Relaxed surfaces of PtGa3Zr4 (Imm2)

Miller indices refer to the conventional cell with roughly a = 3.8 Å, b = 3.9 Å, c = 20.6 Å. A slab's termination, or an adsorbate's site, needn't be the most stable one. Unless it was free, the lattice is the bulk crystal's, which may come from another functional.

A (001) slab (6 Ga, 2 Pt and 8 Zr atoms), relaxed in r2SCAN with the first 8 atoms held:
16
Lattice="3.7797 0 0 0 3.9799 0 0 0 33.2952" pbc="T T F"
Zr 0 1.99 12.609
Ga 1.89 0 13.236
Pt 1.89 1.99 15.026
Zr 0 0 15.523
Zr 1.89 1.99 17.772
Ga 0 0 18.416
Ga 1.89 0 20.071
Zr 0 1.99 20.706
Zr 0 0 7.717
Ga 1.89 1.99 8.044
Ga 0 1.99 9.807
Zr 1.89 0 10.407
Zr 1.89 0 22.896
Ga 0 1.99 23.494
Pt 0 0 25.253
Zr 1.89 1.99 25.724

A (112) slab (12 Ga, 4 Pt and 16 Zr atoms), relaxed in r2SCAN with the first 16 atoms held:
32
Lattice="5.4887 0 0 -0.1415 10.6315 0 0 0 23.8418" pbc="T T F"
Ga 1.443 7.897 10.148
Pt 2.886 2.67 10.172
Zr 0.142 3.15 10.3
Zr 4.187 8.512 10.312
Zr 2.886 5.323 10.88
Zr 1.443 10.613 10.873
Ga 4.329 0.587 11.034
Ga 0.142 5.946 11.046
Pt 0.283 1.964 12.82
Ga 4.329 7.191 12.796
Zr 3.027 2.444 12.948
Zr 1.584 7.805 12.96
Zr 0.283 4.617 13.528
Zr 4.329 9.906 13.521
Ga 3.027 5.239 13.694
Ga 1.584 10.512 13.682
Ga 4.287 8.574 7.431
Pt -0.039 3.339 7.678
Zr 2.749 3.842 7.831
Zr 1.455 9.204 7.778
Ga 1.569 1.275 8.178
Zr 4.305 0.642 8.32
Zr -0.031 6.014 8.295
Ga 2.737 6.695 8.251
Pt 3.216 1.231 15.507
Zr 0.45 1.817 15.528
Zr 4.478 7.15 15.543
Ga 1.739 6.481 15.624
Zr 1.896 9.317 16.044
Zr 3.079 3.889 16.097
Ga 0.244 4.595 16.404
Ga 4.658 9.904 16.395

A (110) slab (12 Ga, 4 Pt and 16 Zr atoms), relaxed in r2SCAN with the first 16 atoms held:
32
Lattice="5.4887 0 0 -2.7443 10.2721 0 0 0 24.5924" pbc="T T F"
Pt 2.886 3.495 10.241
Zr 0.142 3.992 10.241
Zr 2.886 6.241 10.241
Ga 0.142 6.885 10.241
Zr 1.584 1.078 11.611
Ga 4.329 1.705 11.611
Ga -1.16 8.539 11.611
Zr 1.584 9.175 11.611
Pt 0.283 3.495 12.981
Zr 3.027 3.992 12.981
Zr 0.283 6.241 12.981
Ga 3.027 6.885 12.981
Zr 4.47 1.078 14.352
Ga 1.726 1.705 14.352
Ga 1.726 8.539 14.352
Zr -1.018 9.175 14.352
Ga 2.879 6.912 7.439
Pt 0.002 3.519 7.645
Zr 0.039 6.196 7.608
Zr 2.795 4.083 7.664
Ga 1.559 1.625 8.636
Ga 1.444 8.559 8.707
Zr -1.312 9.151 8.946
Zr 4.282 1.126 8.969
Zr 0.493 4.025 15.629
Zr 3.186 6.263 15.718
Pt 3.231 3.506 15.757
Ga 0.421 6.928 15.889
Zr 2.029 1.131 16.939
Zr 1.693 9.321 16.969
Ga 4.782 1.845 17.12
Ga -1.106 8.584 17.154

A (114) slab (15 Ga, 5 Pt and 20 Zr atoms), relaxed in r2SCAN with the first 16 atoms held:
40
Lattice="5.4887 0 0 2.4613 11.6431 0 0 0 26.2902" pbc="T T F"
Pt 0.283 0.503 11.17
Zr 6.932 9.368 11.241
Zr 3.027 0.941 11.404
Ga 4.187 9.921 11.536
Ga 4.329 5.598 12.336
Zr 5.772 2.925 12.463
Zr 1.584 6.159 12.635
Ga 3.027 3.494 12.766
Pt 5.63 10.856 13.588
Zr 4.329 8.078 13.659
Zr 2.886 11.294 13.822
Ga 7.073 8.631 13.954
Ga 1.726 4.308 14.754
Zr 3.169 1.635 14.881
Zr 4.47 4.869 15.053
Ga 5.913 2.203 15.184
Ga 4.245 8.222 7.411
Zr 5.511 5.697 7.773
Ga 2.787 6.149 7.811
Zr 6.91 8.69 7.937
Pt 2.862 1.695 8.868
Zr 4.196 10.628 8.913
Ga 6.954 11.244 8.927
Zr 5.664 2.202 9.154
Zr 2.934 4.227 9.939
Ga 1.531 6.864 9.955
Zr 4.256 7.453 10.218
Ga 5.656 4.766 10.333
Zr 1.696 6.773 16.032
Pt 2.86 9.501 16.203
Zr 5.604 10.096 16.204
Ga 4.447 7.376 16.276
Zr 0.355 0.342 17.191
Ga 4.583 2.955 17.334
Zr 1.846 3.625 17.425
Ga 3.001 0.965 17.673
Pt 6.251 8.133 18.178
Zr 4.93 5.612 18.292
Zr 3.557 8.55 18.602
Ga 2.23 6.035 18.878
